Relaxed point defects in Cd4BeTe5 (I-4)

Each is one defect in a periodic cell, named by the atoms that it adds and removes. Nearby atoms may have rearranged, and its site needn't be the most stable one. Unless it was free, the lattice is the bulk crystal's, which may come from another functional.

Be in place of one Te atom (Be6Cd20Te24, charge -3, atomic moments summing to 0.5 μB), relaxed in r2SCAN+rVV10:
50
Lattice="0 9.9844 0 -9.9844 0 0 -4.9922 4.9922 15.8873" pbc="T T T"
Cd -1.922 4.188 0.392
Cd -8.212 5.755 0.733
Te -8.15 0.704 1.348
Te -1.885 9.238 1.35
Be -10.166 4.908 1.69
Te -4.252 3.14 1.774
Te -5.77 6.805 1.821
Cd -8.962 3.156 2.583
Cd -10.61 6.986 2.573
Cd -2.864 1.143 3.196
Cd -7.048 8.895 3.226
Be -4.928 4.988 3.267
Te -6.833 4.096 4.547
Te -2.977 5.889 4.457
Te -4.944 9.982 4.782
Te -10.691 1.85 4.866
Te -9.168 8.163 4.939
Cd -2.03 3.931 6.222
Cd -3.923 7.786 6.248
Cd -6.017 2.101 6.312
Cd -7.918 6.018 6.273
Be -9.984 10.004 6.325
Te -11.827 9.104 7.728
Te -8.152 10.864 7.764
Te -9.987 4.987 7.935
Te -4.083 3.191 8.09
Te -5.864 6.807 8.102
Be -4.995 4.985 9.522
Cd -11.045 7.059 9.519
Cd -7.102 8.925 9.535
Cd -12.941 10.992 9.504
Cd -8.982 12.893 9.547
Te -6.808 4.085 10.939
Te -13.174 5.852 10.959
Te -5.018 9.967 11.115
Te -9.15 8.135 11.317
Te -10.909 11.8 11.3
Cd -7.879 6.003 12.744
Be -10.062 9.964 12.744
Cd -13.942 7.912 12.789
Cd -6.054 12.025 12.796
Cd -12.184 13.883 12.791
Te -8.212 10.777 14.118
Te -11.891 9.222 14.196
Te -10.024 4.972 14.253
Te -5.91 6.882 14.507
Te -14.117 12.99 14.581
Be -5.03 4.965 15.779
Cd -11.103 7.071 15.848
Cd -8.943 12.879 15.861

One interstitial Cd atom (Be10Cd41Te50, charge +2), loosely relaxed in r2SCAN+rVV10:
101
Lattice="-9.9844 9.9844 6.3549 4.9922 14.9765 3.1775 -9.9844 0 -12.7099" pbc="T T T"
Cd -11.006 7.091 -9.55
Cd -8.956 2.94 -9.545
Cd -7.103 8.969 -9.541
Te -13.143 5.87 -8.158
Te -6.801 14.059 -8.163
Te -6.819 4.136 -8.144
Te -4.976 9.979 -7.994
Te -9.123 8.176 -7.76
Te -10.845 11.814 -7.773
Cd -16.142 11.963 -6.54
Cd -12.074 13.981 -6.512
Cd -7.677 16.118 -6.509
Cd -6.048 2.107 -6.357
Cd -7.926 6.033 -6.378
Cd -13.955 7.88 -6.371
Be -9.986 9.996 -6.368
Cd -5.969 12.049 -6.372
Cd -4.026 8.126 -6.156
Te -11.792 9.08 -4.987
Te -8.129 10.828 -4.992
Te -11.842 19.154 -5.003
Te -18.149 10.855 -4.94
Te -9.97 4.989 -4.776
Te -9.932 15.051 -4.837
Te -5.89 6.801 -4.578
Te -14.16 13.131 -4.639
Te -4.111 13.149 -4.578
Te -15.86 16.824 -4.586
Te -4.159 3.146 -4.543
Te -5.838 16.828 -4.55
Be -4.99 5.002 -3.161
Cd -10.994 7.054 -3.183
Cd -7.065 8.956 -3.161
Cd -12.967 10.832 -3.187
Cd -8.77 12.868 -3.222
Be -15.028 15.013 -3.193
Be -4.971 14.971 -3.187
Cd -10.983 17.226 -3.2
Cd -7.068 18.988 -3.186
Cd -12.877 21.046 -3.188
Cd -2.884 1.025 -3.15
Cd -2.884 11.045 -3.143
Cd -11.843 13.887 -3.129
Te -6.825 4.148 -1.788
Te -3.171 5.877 -1.782
Te -3.168 15.854 -1.786
Te -6.777 14.122 -1.749
Te -13.192 15.961 -1.73
Te -4.98 9.986 -1.607
Te -15.013 9.976 -1.55
Te -0.864 1.843 -1.381
Te -9.111 8.163 -1.405
Te -10.849 11.827 -1.4
Te -0.848 11.829 -1.381
Te -9.087 18.167 -1.39
Te -10.846 21.801 -1.4
Cd -2.092 3.988 -0.01
Cd -7.891 6.029 0.011
Cd -3.952 7.924 -0.008
Be 0.02 9.991 -0.002
Cd -5.985 12.044 0.003
Cd -2.074 13.966 -0.01
Cd -7.878 16.033 0.007
Cd -3.957 17.892 -0.007
Be -9.969 19.993 -0.001
Cd -12.064 23.922 -0.006
Be -9.933 9.909 0.065
Cd -12.09 14 0.17
Te -11.809 9.135 1.391
Te -1.805 9.119 1.378
Te -8.149 10.879 1.401
Te 1.844 10.87 1.384
Te -11.751 19.124 1.45
Te -8.148 20.857 1.388
Te -0.017 4.999 1.584
Te -9.945 15.006 1.604
Te 0.002 14.987 1.577
Te -5.843 6.828 1.76
Te -4.109 13.167 1.771
Te -5.853 16.82 1.776
Cd -2.885 11.024 3.129
Cd 1.016 12.901 3.135
Cd -1.02 17.075 3.131
Be -4.983 5.013 3.169
Cd -7.069 8.948 3.153
Cd -8.965 12.903 3.191
Be -4.991 14.983 3.155
Cd -10.996 17.058 3.224
Cd -7.071 18.959 3.164
Cd -8.945 22.865 3.183
Te -3.187 15.915 4.54
Te -6.819 14.141 4.568
Te -4.949 9.948 4.711
Te -5.003 20.003 4.743
Te 0.853 18.148 4.947
Te -9.086 18.16 4.957
Be -9.975 9.986 6.344
Cd -4.01 17.93 6.334
Cd -6.006 22.069 6.346
Cd -7.924 16.017 6.367
Te -4.109 23.159 8.116

Te in place of one Cd atom (Be10Cd39Te51, charge +2), loosely relaxed in r2SCAN+rVV10:
100
Lattice="-9.9844 9.9844 6.3549 4.9922 14.9765 3.1775 -9.9844 0 -12.7099" pbc="T T T"
Te -8.95 2.919 -9.546
Cd -11.037 7.142 -9.463
Cd -7.059 8.991 -9.541
Te -13.149 5.861 -8.146
Te -6.826 14.072 -8.148
Te -6.692 4.215 -8.026
Te -4.98 9.982 -7.948
Te -9.092 8.182 -7.758
Te -10.86 11.808 -7.759
Cd -13.935 7.908 -6.354
Cd -3.955 7.918 -6.353
Be -9.987 9.995 -6.353
Cd -6.023 12.041 -6.358
Cd -15.883 12.115 -6.427
Cd -12.059 13.957 -6.379
Cd -8.007 15.936 -6.441
Cd -5.983 2.009 -6.295
Cd -7.935 6.117 -6.257
Te -18.097 10.769 -5.068
Te -11.8 9.106 -4.963
Te -8.16 10.852 -4.961
Te -11.804 19.097 -4.966
Te -9.981 4.98 -4.753
Te -10.004 14.966 -4.747
Te -4.105 3.175 -4.574
Te -5.834 6.833 -4.552
Te -14.082 13.149 -4.57
Te -4.123 13.132 -4.579
Te -15.818 16.831 -4.576
Te -6 16.724 -4.513
Cd -2.925 1.004 -3.197
Be -4.986 4.986 -3.168
Cd -11.011 7.08 -3.168
Cd -7.082 8.972 -3.165
Cd -12.868 10.998 -3.176
Cd -2.895 10.998 -3.164
Cd -8.96 12.876 -3.181
Be -14.92 15.007 -3.228
Cd -11.005 17.072 -3.185
Cd -12.892 20.978 -3.182
Be -4.951 14.922 -3.147
Cd -7.107 19.021 -3.122
Te -6.812 4.127 -1.783
Te -3.155 5.879 -1.78
Te -6.818 14.118 -1.791
Te -13.149 15.848 -1.773
Te -3.166 15.847 -1.766
Te -14.97 9.988 -1.605
Te -4.99 9.993 -1.598
Te -0.871 1.826 -1.429
Te -9.111 8.156 -1.4
Te -10.85 11.809 -1.397
Te -0.863 11.805 -1.394
Te -9.118 18.132 -1.385
Te -10.846 21.786 -1.417
Cd -2.148 3.906 -0.064
Cd -7.901 6.022 -0.005
Cd -3.99 7.913 -0.009
Be -9.979 9.98 -0.007
Be 0.01 9.984 0.006
Cd -6.003 12.061 -0.002
Cd -12.048 13.943 -0.001
Cd -2.067 13.939 0.005
Cd -7.89 16.002 0.019
Cd -3.958 17.885 0.022
Be -9.977 19.973 0.008
Cd -12.04 23.863 0.053
Te -11.803 9.112 1.388
Te -1.822 9.091 1.385
Te -8.153 10.858 1.381
Te 1.836 10.862 1.388
Te -11.803 19.103 1.395
Te -8.156 20.844 1.4
Te 0.024 5.061 1.514
Te -9.981 14.98 1.581
Te 0.004 14.981 1.584
Te -5.863 6.818 1.777
Te -4.108 13.146 1.769
Te -5.858 16.806 1.785
Cd -7.074 8.962 3.15
Cd -8.957 12.891 3.139
Be 4.919 14.956 3.129
Be -4.996 4.997 3.171
Cd -2.903 11.01 3.171
Cd 1 12.884 3.153
Be -4.971 14.976 3.16
Cd -11.005 17.062 3.153
Cd -1.03 17.059 3.156
Cd -7.063 18.95 3.174
Cd -8.956 22.876 3.178
Te -6.81 14.096 4.54
Te -3.16 15.847 4.564
Te -4.991 9.965 4.749
Te -4.986 19.974 4.758
Te -9.122 18.136 4.958
Te 0.871 18.15 4.951
Cd -7.757 16.063 6.272
Cd -3.943 17.899 6.322
Cd -6.019 22.052 6.332
Te -4.105 23.142 8.139

Te in place of one Be atom (Be9Cd40Te51, charge +2), relaxed in r2SCAN+rVV10:
100
Lattice="-9.9844 9.9844 6.3549 4.9922 14.9765 3.1775 -9.9844 0 -12.7099" pbc="T T T"
Be -14.971 4.989 -9.53
Cd -11.013 7.082 -9.528
Cd -7.092 8.932 -9.523
Cd -8.984 3.048 -9.404
Te -6.787 4.178 -8.099
Te -13.15 5.863 -8.147
Te -5.02 9.974 -7.939
Te -7.182 13.939 -7.872
Te -9.125 8.162 -7.75
Te -10.925 11.783 -7.727
Cd -15.805 12.16 -6.467
Cd -6.048 2.093 -6.364
Cd -13.94 7.889 -6.364
Cd -12.063 13.98 -6.371
Cd -7.908 6.055 -6.324
Cd -3.971 7.901 -6.336
Be -10.009 9.965 -6.35
Cd -5.997 11.924 -6.207
Cd -7.972 16.128 -6.197
Te -11.828 9.1 -4.956
Te -11.79 19.034 -4.988
Te -8.211 10.815 -4.911
Te -9.976 4.999 -4.766
Te -17.774 11.023 -4.704
Te -10.015 14.95 -4.726
Te -4.146 3.211 -4.625
Te -5.866 6.834 -4.563
Te -15.849 16.811 -4.58
Te -4.122 13.144 -4.543
Te -14.057 13.182 -4.544
Te -5.852 16.82 -4.538
Cd -3.052 0.992 -3.328
Be -5.006 5.002 -3.186
Cd -11.014 7.067 -3.182
Cd -12.879 11.002 -3.183
Cd -2.898 10.977 -3.161
Cd -8.954 12.885 -3.152
Be -14.97 15.006 -3.177
Be -4.988 14.979 -3.157
Cd -7.076 18.986 -3.155
Te -14.972 24.943 -3.177
Cd -7.085 8.936 -3.149
Cd -11.001 17.049 -3.147
Cd -12.815 20.797 -3.078
Te -6.811 4.111 -1.798
Te -3.177 5.906 -1.825
Te -6.818 14.11 -1.79
Te -13.161 15.876 -1.778
Te -3.164 15.852 -1.78
Te -1.027 2.169 -1.661
Te -5.002 9.991 -1.601
Te -14.928 10.001 -1.545
Te -9.129 8.146 -1.394
Te -10.864 11.81 -1.394
Te -0.867 11.801 -1.395
Te -9.105 18.155 -1.403
Te -10.829 21.784 -1.393
Cd -7.907 6.004 -0.036
Cd -3.955 7.928 -0.028
Be -9.984 9.981 -0.025
Be -0.005 9.962 -0.017
Cd -5.984 12.085 -0.029
Cd -2.089 13.941 -0.023
Cd -12.072 13.961 -0.034
Cd -7.877 16.024 -0.025
Cd -3.965 17.896 -0.014
Be -9.973 19.957 0.009
Cd -2.161 4.149 0.088
Cd -11.981 23.813 0.148
Te -11.803 9.107 1.374
Te -1.819 9.098 1.388
Te 1.822 10.815 1.386
Te -8.15 10.861 1.352
Te -11.809 19.1 1.385
Te -8.152 20.83 1.392
Te -9.995 15.026 1.523
Te 0.017 5.002 1.584
Te -0.009 14.982 1.575
Te -5.834 6.769 1.717
Te -4.109 13.147 1.773
Te -5.849 16.795 1.755
Cd -6.932 8.99 3.011
Cd -8.838 12.986 3.02
Cd -2.926 10.988 3.145
Cd 0.83 12.795 3.076
Cd -7.091 18.907 3.144
Be -4.972 14.983 3.15
Cd -10.994 17.074 3.16
Cd -1.039 17.063 3.155
Cd -8.963 22.84 3.171
Te -6.804 14.141 4.555
Te -3.159 15.849 4.556
Te -4.98 19.904 4.705
Te -4.996 9.958 4.755
Te -9.108 18.132 4.946
Te 0.849 18.138 4.957
Cd -6.128 21.947 6.203
Cd -3.975 17.862 6.342
Cd -7.891 16.021 6.355
Te -3.947 22.779 7.87

One interstitial Be atom (Be11Cd40Te50, charge +2), relaxed in r2SCAN+rVV10:
101
Lattice="-9.9844 9.9844 6.3549 4.9922 14.9765 3.1775 -9.9844 0 -12.7099" pbc="T T T"
Te -9.97 5.005 -11.078
Cd -8.897 2.899 -9.554
Cd -7.104 8.968 -9.557
Cd -11.006 7.129 -9.534
Te -6.774 14.037 -8.199
Te -6.802 4.134 -8.135
Te -13.138 5.893 -8.138
Te -5.016 9.932 -7.928
Te -10.855 11.828 -7.763
Te -9.105 8.178 -7.745
Cd -6.011 2.092 -6.36
Cd -7.884 6.033 -6.356
Cd -13.934 7.949 -6.376
Be -19.916 9.962 -6.374
Be -10 10 -6.362
Cd -15.982 12.085 -6.368
Cd -12.121 13.927 -6.41
Cd -7.641 15.939 -6.4
Cd -3.946 7.907 -6.295
Cd -5.977 12.051 -6.348
Be -10.375 17.326 -5.869
Te -11.8 9.12 -4.957
Te -18.113 10.849 -4.976
Te -8.179 10.921 -4.981
Te -11.797 19.033 -4.96
Te -9.997 15.167 -4.886
Te -9.962 5.012 -4.77
Te -4.132 3.182 -4.568
Te -5.872 6.841 -4.557
Te -14.087 13.162 -4.575
Te -4.103 13.165 -4.579
Te -15.851 16.814 -4.572
Te -5.798 16.854 -4.552
Cd -2.916 1.03 -3.218
Be -4.997 5.001 -3.175
Cd -11.001 7.082 -3.179
Cd -7.089 9.004 -3.196
Cd -12.897 11.003 -3.189
Cd -2.891 11.032 -3.167
Be -14.984 14.979 -3.197
Be -4.957 14.99 -3.182
Cd -7.04 18.997 -3.182
Cd -8.883 12.854 -3.09
Cd -12.959 21.166 -2.966
Cd -11.025 17.058 -2.909
Te -6.823 4.146 -1.785
Te -3.18 5.885 -1.766
Te -6.809 14.168 -1.786
Te -3.149 15.86 -1.777
Te -13.197 15.833 -1.735
Te -14.957 10.001 -1.581
Te -4.988 9.996 -1.617
Te -0.844 1.773 -1.443
Te -9.108 8.187 -1.415
Te -10.874 11.846 -1.412
Te -0.854 11.822 -1.398
Te -9.039 18.19 -1.363
Te -10.793 21.818 -1.376
Cd -1.837 4.043 -0.18
Cd -7.901 6.054 -0.022
Cd -3.956 7.947 0.002
Be -9.967 10.007 -0.02
Be 0.013 9.993 -0.012
Cd -6.006 12.079 -0.038
Cd -12.068 13.952 0.039
Cd -2.074 13.952 -0.007
Cd -3.964 17.895 -0.016
Be -9.961 19.983 0.043
Cd -12.038 23.959 0.018
Cd -7.898 16.018 0.05
Te -11.786 9.13 1.378
Te -1.813 9.139 1.39
Te -8.142 10.875 1.367
Te 1.836 10.87 1.38
Te -11.791 19.112 1.414
Te -8.136 20.861 1.414
Te -9.988 14.986 1.599
Te 0.019 14.977 1.567
Te -5.861 6.838 1.76
Te -4.127 13.168 1.755
Te -5.848 16.826 1.782
Cd 1.003 12.891 3.148
Cd -1.065 17.045 3.089
Be -4.962 5.084 3.17
Cd -7.039 9 3.15
Cd -2.91 11.04 3.152
Cd -8.927 12.898 3.152
Be -5.009 14.977 3.152
Cd -11.001 17.072 3.19
Cd -7.066 18.954 3.185
Cd -8.947 22.896 3.184
Te -3.169 15.855 4.54
Te -6.815 14.118 4.575
Te -4.976 10.01 4.749
Te -4.97 19.991 4.749
Te -9.098 18.15 4.96
Te 0.873 18.122 4.963
Cd -4.052 17.865 6.29
Cd -6.024 22.058 6.327
Cd -7.906 16.007 6.358
Te -4.086 23.121 8.086

One Be vacancy (Be9Cd40Te50, charge -2), relaxed in r2SCAN+rVV10:
99
Lattice="-9.9844 9.9844 6.3549 4.9922 14.9765 3.1775 -9.9844 0 -12.7099" pbc="T T T"
Te -10.003 4.963 -11.121
Cd -8.883 2.84 -9.587
Cd -10.999 7.049 -9.549
Cd -7.062 9.013 -9.538
Te -6.756 14.125 -8.198
Te -6.818 4.142 -8.133
Te -13.157 5.877 -8.133
Te -4.987 10.018 -7.944
Te -9.12 8.172 -7.765
Te -10.889 11.792 -7.746
Cd -6.016 2.083 -6.379
Cd -7.916 6.035 -6.36
Cd -14.02 7.916 -6.364
Cd -3.987 7.943 -6.365
Cd -6.105 12.137 -6.401
Cd -12.057 13.952 -6.351
Cd -7.9 15.884 -6.407
Be -10.016 9.974 -6.34
Cd -16.054 12.037 -6.253
Te -18.21 10.83 -5.019
Te -11.795 19.067 -4.975
Te -11.849 9.098 -4.947
Te -8.18 10.835 -4.949
Te -9.989 4.988 -4.769
Te -9.991 14.981 -4.746
Te -4.14 3.173 -4.579
Te -5.88 6.837 -4.577
Te -14.091 13.172 -4.562
Te -4.12 13.165 -4.62
Te -15.859 16.819 -4.576
Te -5.863 16.794 -4.611
Cd -12.926 21.038 -3.284
Be -4.997 5.006 -3.186
Cd -11.012 7.072 -3.173
Cd -7.086 8.965 -3.153
Cd -12.907 11.022 -3.16
Cd -2.923 11.051 -3.203
Cd -8.974 12.882 -3.181
Be -14.971 14.996 -3.17
Be -4.992 14.974 -3.205
Cd -11.004 17.066 -3.162
Cd -7.058 18.925 -3.221
Cd -2.835 1.108 -3.125
Te -6.805 4.108 -1.776
Te -3.176 5.893 -1.795
Te -6.815 14.093 -1.792
Te -3.165 15.845 -1.789
Te -13.152 15.87 -1.761
Te -14.958 9.962 -1.565
Te -4.992 10.005 -1.59
Te -9.114 8.143 -1.375
Te -10.859 11.802 -1.377
Te -0.877 11.803 -1.404
Te -9.092 18.171 -1.405
Te -10.904 21.799 -1.402
Te -0.837 1.761 -1.337
Cd -2.05 3.917 -0.109
Cd -12.061 24.056 -0.055
Cd -7.892 5.996 0.023
Cd -3.961 7.92 -0.003
Be -9.982 9.978 0.039
Be 0.015 9.988 0.012
Cd -6.05 12.063 0.024
Cd -12.076 13.952 0.015
Cd -2.06 13.963 0.007
Cd -7.896 16.004 -0.027
Cd -3.955 17.883 -0.005
Be -9.997 19.994 -0.013
Te -1.817 9.113 1.404
Te -8.164 10.858 1.437
Te 1.822 10.896 1.398
Te -11.81 19.106 1.399
Te -8.168 20.845 1.403
Te -11.792 9.105 1.45
Te -9.973 14.989 1.565
Te 0.029 14.956 1.573
Te -5.842 6.807 1.774
Te -4.113 13.149 1.771
Te -5.864 16.787 1.771
Cd -7.156 8.869 3.224
Cd -2.944 10.988 3.194
Cd -9.064 12.901 3.233
Be -4.998 14.959 3.192
Cd -0.964 17.032 3.175
Cd -11.001 17.058 3.168
Cd -7.093 18.925 3.168
Cd -8.916 22.885 3.223
Cd 1.07 12.924 3.278
Te -6.814 14.073 4.582
Te -3.148 15.842 4.562
Te -5.005 19.94 4.747
Te -5.037 9.996 4.756
Te 0.924 18.129 4.948
Te -9.108 18.126 4.973
Cd -3.963 17.874 6.345
Be 0.018 19.936 6.334
Cd -7.914 15.948 6.368
Cd -5.901 22.035 6.414
Te -4.15 23.195 8.198

One Cd vacancy (Be10Cd39Te50, charge -2), relaxed in r2SCAN+rVV10:
99
Lattice="-9.9844 9.9844 6.3549 4.9922 14.9765 3.1775 -9.9844 0 -12.7099" pbc="T T T"
Te -9.855 4.715 -10.896
Cd -10.927 6.937 -9.639
Be -14.95 4.977 -9.524
Cd -7.091 8.929 -9.524
Te -6.976 4.067 -8.339
Te -13.115 5.838 -8.139
Te -6.833 14.128 -8.134
Te -14.998 10.005 -7.894
Te -5 9.983 -7.946
Te -9.132 8.122 -7.754
Te -10.863 11.807 -7.753
Cd -6.076 2.202 -6.495
Cd -7.846 5.913 -6.462
Cd -13.945 7.869 -6.383
Cd -3.976 7.895 -6.361
Be -9.982 9.961 -6.37
Cd -6.003 12.099 -6.364
Be -19.921 10.015 -6.315
Cd -12.077 13.945 -6.332
Cd -7.766 16.07 -6.263
Cd -16.161 12.013 -6.241
Te -11.814 9.103 -4.961
Te -8.154 10.858 -4.969
Te -11.807 19.091 -4.956
Te -9.975 4.992 -4.817
Te -18.334 11.041 -4.812
Te -9.951 14.997 -4.801
Te -5.624 16.865 -4.703
Te -4.159 3.155 -4.606
Te -5.882 6.797 -4.591
Te -14.129 13.153 -4.585
Te -4.099 13.174 -4.587
Te -15.867 16.792 -4.588
Cd -7.005 18.8 -3.272
Cd -2.912 1.057 -3.17
Be -4.984 4.984 -3.181
Cd -10.994 7.043 -3.207
Cd -7.075 8.948 -3.197
Cd -12.929 11.007 -3.183
Cd -2.916 11.023 -3.199
Cd -8.961 12.91 -3.194
Be -5.021 15.045 -3.229
Cd -10.994 17.046 -3.178
Cd -12.888 20.996 -3.168
Be -15.035 14.958 -3.124
Te -6.817 4.111 -1.776
Te -3.155 5.841 -1.764
Te -6.814 14.113 -1.792
Te -13.15 15.85 -1.791
Te -3.142 15.855 -1.816
Te -15.023 9.987 -1.606
Te -4.994 9.978 -1.598
Te -0.9 1.844 -1.38
Te -9.115 8.158 -1.404
Te -10.865 11.81 -1.41
Te -0.878 11.808 -1.4
Te -9.085 18.163 -1.424
Te -10.863 21.824 -1.384
Cd -12.129 24.053 -0.112
Cd -7.892 6.021 0.003
Cd -3.958 7.899 -0.006
Be -9.988 9.989 0.001
Be -0.01 9.976 0.002
Cd -6.022 12.072 -0.01
Cd -12.079 13.952 0.002
Cd -2.096 13.973 -0.017
Cd -7.911 16.01 -0.01
Cd -3.969 17.89 -0.042
Be -9.978 19.975 -0.014
Cd -1.955 4.064 0.112
Te -11.82 9.121 1.401
Te -1.818 9.085 1.417
Te -8.161 10.865 1.406
Te 1.825 10.856 1.398
Te -11.802 19.089 1.39
Te -8.153 20.841 1.404
Te -9.982 14.966 1.586
Te -0.004 14.973 1.579
Te -5.856 6.822 1.791
Te -4.119 13.141 1.785
Te -5.859 16.794 1.774
Cd -7.064 8.969 3.197
Cd -2.93 10.979 3.198
Cd -8.956 12.9 3.224
Cd 1.029 12.901 3.182
Be -5.004 14.965 3.201
Cd -11.01 17.051 3.18
Cd -0.993 17.061 3.195
Cd -7.088 18.922 3.188
Cd -8.981 22.905 3.158
Te -6.811 14.107 4.624
Te -3.158 15.849 4.58
Te -4.996 19.97 4.759
Te -9.113 18.115 4.983
Te 0.908 18.136 4.965
Cd -3.982 17.883 6.365
Cd -6.013 22.057 6.358
Cd -8.041 15.917 6.466
Te -4.119 23.143 8.142
